Relaxed structures from a DFT study of RuO4 adsorbed on amorphous SiO2 with 4.1 OH per nm²

They can include metastable forms and reference structures, such as a clean host or a free molecule. Learned potentials proposed many of the starting structures, and made any amorphous part.

A slab (H12O64RuSi29), relaxed in r2SCAN+rVV10 with the first 34 atoms held:
106
Lattice="12.0481 0 0 -0.1842 12.0409 0 0 0 28" pbc="T T F"
H 6.495 8.504 5
H 1.397 2.37 5.221
H 5.891 4.253 5.189
H 11.44 11.547 5.236
O 0.269 11.591 5.618
O 0.771 2.226 5.933
O 8.161 3.645 6.092
H 10.633 4.226 6.212
Si 6.606 3.958 6.436
Si 6.571 8.685 6.449
Si 0.771 0.764 6.654
O 7.192 10.182 6.744
H 2.94 4.14 6.884
Si 9.444 3.98 7.027
O 5.941 2.668 7.147
O 7.549 7.546 7.092
O 5.076 8.57 7.086
O 2.237 0.405 7.21
O 6.488 5.182 7.481
O 9.145 0.083 7.704
O 11.695 0.874 7.784
O 9.067 5.368 7.81
O 3.884 10.753 7.875
O 9.703 2.679 7.951
Si 7.654 6.183 7.968
Si 7.948 10.878 8
Si 3.326 0.06 8.346
Si 10.2 1.178 8.301
Si 4.285 9.267 8.312
O 8.806 9.659 8.647
O 2.967 8.441 8.835
O 6.863 11.426 9.101
O 5.329 9.28 9.562
O 2.308 11.819 9.685
Si 3.019 4.293 8.328
O 3.01 5.889 8.456
O 4.469 1.165 8.661
Si 5.367 2.514 8.669
O 4.387 3.748 8.989
O 1.811 3.583 9.15
O 7.325 6.42 9.536
Si 2.854 7.018 9.569
O 6.533 2.617 9.803
O 10.352 1.095 9.902
Si 9.197 9.475 10.216
O 1.411 6.778 10.276
O 11.729 3.279 10.546
O 10.677 10.011 10.51
O 4.139 7.024 10.571
Si 1.296 3.309 10.661
O 9.007 7.96 10.713
Si 7.105 11.489 10.706
O 9.041 3.179 10.774
Si 10.451 2.363 10.915
Si 4.967 8.396 10.909
O 7.961 0.86 11.046
Si 7.607 2.434 11.009
Si 7.664 7.08 10.966
Si 2.014 0.276 11.142
O 8.175 10.358 11.103
O 1.939 1.913 11.228
O 0.344 11.776 11.398
O 6.412 7.991 11.49
O 1.703 4.566 11.64
Si 1.186 6.119 11.746
O 5.862 11.315 11.726
Si 11.413 10.581 11.83
O 3.973 9.246 11.851
O 7.955 6.043 12.164
O 2.79 11.624 12.253
O 10.727 1.831 12.404
O 11.727 6.13 12.354
O 0.201 9.312 12.385
O 7.117 2.772 12.512
O 1.97 7.181 12.708
O 10.362 11.249 12.895
Si 3.377 10.272 12.951
O 3.918 2.89 13.303
Si 1.168 8.453 13.37
Si 5.955 11.277 13.378
Si 10.291 0.724 13.501
H 8.03 10.438 13.555
Si 8.26 6.43 13.727
O 8.743 1.005 13.843
O 9.721 7.161 13.764
O 6.215 0.734 13.937
Si 7.355 1.879 13.876
Si 11.214 6.585 13.852
O 2.276 9.509 13.873
O 7.135 10.27 13.87
O 4.574 10.676 13.939
H 7.039 8.294 14.152
O 7.125 7.356 14.376
O 0.168 7.741 14.433
O 2.034 1.261 14.484
Ru 2.89 2.712 14.616
O 8.379 5.064 14.604
O 1.791 3.999 14.661
O 11.142 5.296 14.843
H 0.028 0.74 14.857
O 11.132 0.924 14.864
H 9.28 4.887 14.919
H 11.924 4.744 14.958
H 7.492 3.713 15.082
O 7.184 2.79 15.173
O 3.793 2.702 16.026

A slab (H12O64RuSi29), relaxed in r2SCAN+rVV10 with the first 34 atoms held:
106
Lattice="12.0481 0 0 -0.1842 12.0409 0 0 0 28" pbc="T T F"
H 6.495 8.504 5
H 1.397 2.37 5.221
H 5.891 4.253 5.189
H 11.44 11.547 5.236
O 0.269 11.591 5.618
O 0.771 2.226 5.933
O 8.161 3.645 6.092
H 10.633 4.226 6.212
Si 6.606 3.958 6.436
Si 6.571 8.685 6.449
Si 0.771 0.764 6.654
O 7.192 10.182 6.744
H 2.94 4.14 6.884
Si 9.444 3.98 7.027
O 5.941 2.668 7.147
O 7.549 7.546 7.092
O 5.076 8.57 7.086
O 2.237 0.405 7.21
O 6.488 5.182 7.481
O 9.145 0.083 7.704
O 11.695 0.874 7.784
O 9.067 5.368 7.81
O 3.884 10.753 7.875
O 9.703 2.679 7.951
Si 7.654 6.183 7.968
Si 7.948 10.878 8
Si 3.326 0.06 8.346
Si 10.2 1.178 8.301
Si 4.285 9.267 8.312
O 8.806 9.659 8.647
O 2.967 8.441 8.835
O 6.863 11.426 9.101
O 5.329 9.28 9.562
O 2.308 11.819 9.685
Si 3.016 4.294 8.329
O 3.012 5.891 8.45
O 4.471 1.165 8.66
Si 5.368 2.515 8.671
O 4.385 3.747 8.988
O 1.807 3.595 9.157
O 7.322 6.424 9.534
Si 2.853 7.017 9.564
O 6.528 2.622 9.814
O 10.353 1.098 9.903
Si 9.199 9.475 10.213
O 1.408 6.779 10.269
O 10.683 10.009 10.49
O 11.73 3.281 10.556
O 4.138 7.025 10.565
Si 1.3 3.311 10.672
O 9.005 7.962 10.717
Si 7.106 11.486 10.705
O 9.039 3.177 10.785
Si 10.452 2.365 10.918
Si 4.964 8.395 10.909
O 7.96 0.858 11.04
Si 7.605 2.432 11.018
Si 7.662 7.08 10.964
Si 2.02 0.281 11.144
O 8.181 10.359 11.104
O 1.949 1.915 11.218
O 0.349 11.772 11.391
O 6.408 7.985 11.497
O 1.7 4.572 11.648
Si 1.185 6.12 11.738
O 5.866 11.301 11.727
O 3.965 9.243 11.85
Si 11.424 10.572 11.81
O 7.969 6.035 12.151
O 2.793 11.631 12.259
O 10.73 1.825 12.406
O 11.726 6.145 12.352
O 0.201 9.291 12.354
O 7.126 2.748 12.532
O 1.975 7.187 12.698
O 10.364 11.216 12.88
Si 3.376 10.277 12.95
O 4.797 5.44 13.051
Si 1.17 8.461 13.357
Si 5.96 11.247 13.379
Si 10.309 0.696 13.474
H 8.008 10.354 13.463
Si 8.274 6.391 13.717
O 8.755 0.94 13.819
O 9.721 7.145 13.78
O 6.237 0.698 13.948
Si 7.38 1.834 13.881
Si 11.226 6.591 13.853
O 2.257 9.529 13.863
O 7.135 10.221 13.852
O 4.578 10.653 13.941
H 7 8.22 14.155
O 7.111 7.283 14.38
O 0.173 7.754 14.429
O 8.405 5.018 14.577
Ru 4.207 5.79 14.587
O 11.271 0.94 14.752
O 2.657 5.133 14.76
O 11.178 5.302 14.849
O 4.13 7.454 14.823
H 9.305 4.844 14.897
H -0.067 4.806 15.03
H 7.522 3.661 15.103
O 7.269 2.724 15.2
H 11.2 0.359 15.511
O 5.213 5.103 15.742

A slab (H12O64RuSi29), relaxed in r2SCAN+rVV10 with the first 34 atoms held:
106
Lattice="12.0481 0 0 -0.1842 12.0409 0 0 0 28" pbc="T T F"
H 6.495 8.504 5
H 1.397 2.37 5.221
H 5.891 4.253 5.189
H 11.44 11.547 5.236
O 0.269 11.591 5.618
O 0.771 2.226 5.933
O 8.161 3.645 6.092
H 10.633 4.226 6.212
Si 6.606 3.958 6.436
Si 6.571 8.685 6.449
Si 0.771 0.764 6.654
O 7.192 10.182 6.744
H 2.94 4.14 6.884
Si 9.444 3.98 7.027
O 5.941 2.668 7.147
O 7.549 7.546 7.092
O 5.076 8.57 7.086
O 2.237 0.405 7.21
O 6.488 5.182 7.481
O 9.145 0.083 7.704
O 11.695 0.874 7.784
O 9.067 5.368 7.81
O 3.884 10.753 7.875
O 9.703 2.679 7.951
Si 7.654 6.183 7.968
Si 7.948 10.878 8
Si 3.326 0.06 8.346
Si 10.2 1.178 8.301
Si 4.285 9.267 8.312
O 8.806 9.659 8.647
O 2.967 8.441 8.835
O 6.863 11.426 9.101
O 5.329 9.28 9.562
O 2.308 11.819 9.685
Si 3.016 4.293 8.328
O 3.017 5.889 8.449
O 4.472 1.163 8.659
Si 5.366 2.513 8.668
O 4.383 3.744 8.991
O 1.805 3.592 9.152
O 7.321 6.419 9.535
Si 2.853 7.016 9.562
O 6.533 2.619 9.803
O 10.348 1.097 9.903
Si 9.197 9.471 10.215
O 1.405 6.774 10.258
O 10.682 9.998 10.497
O 11.73 3.276 10.56
O 4.137 7.024 10.565
Si 1.299 3.307 10.666
O 8.999 7.959 10.719
Si 7.104 11.486 10.705
O 9.04 3.175 10.79
Si 10.453 2.359 10.924
Si 4.96 8.396 10.909
Si 7.603 2.433 11.012
Si 7.654 7.079 10.966
Si 2.015 0.28 11.144
O 7.953 0.858 11.055
O 8.18 10.36 11.102
O 1.952 1.915 11.217
O 0.338 11.784 11.375
O 6.405 7.989 11.494
O 1.708 4.573 11.638
Si 1.18 6.124 11.731
O 5.86 11.303 11.721
O 3.962 9.248 11.845
Si 11.42 10.583 11.811
O 7.945 6.036 12.162
O 11.719 6.139 12.335
O 2.773 11.62 12.266
O 10.729 1.821 12.412
O 0.212 9.321 12.372
O 7.101 2.769 12.515
O 1.964 7.191 12.686
O 10.351 11.237 12.864
Si 3.372 10.271 12.954
O 4.436 5.536 13.179
Si 1.169 8.459 13.361
Si 5.957 11.256 13.372
Si 10.291 0.696 13.487
H 8.013 10.365 13.46
O 3.908 2.884 13.657
Si 8.254 6.417 13.723
O 8.752 1.012 13.847
Si 11.218 6.586 13.837
O 9.716 7.143 13.761
O 6.232 0.708 13.937
Si 7.351 1.864 13.871
O 2.281 9.498 13.88
O 7.139 10.242 13.85
O 4.578 10.657 13.937
H 7.007 8.263 14.148
Ru 3.795 4.441 14.28
O 7.12 7.331 14.389
O 0.164 7.745 14.419
O 2.17 4.818 14.592
O 8.385 5.048 14.599
O 11.224 0.775 14.805
O 11.178 5.292 14.83
H 9.286 4.883 14.919
H -0.03 4.863 15.025
H 7.502 3.699 15.08
O 7.199 2.774 15.174
H 10.907 1.278 15.556
O 4.663 4.533 15.713
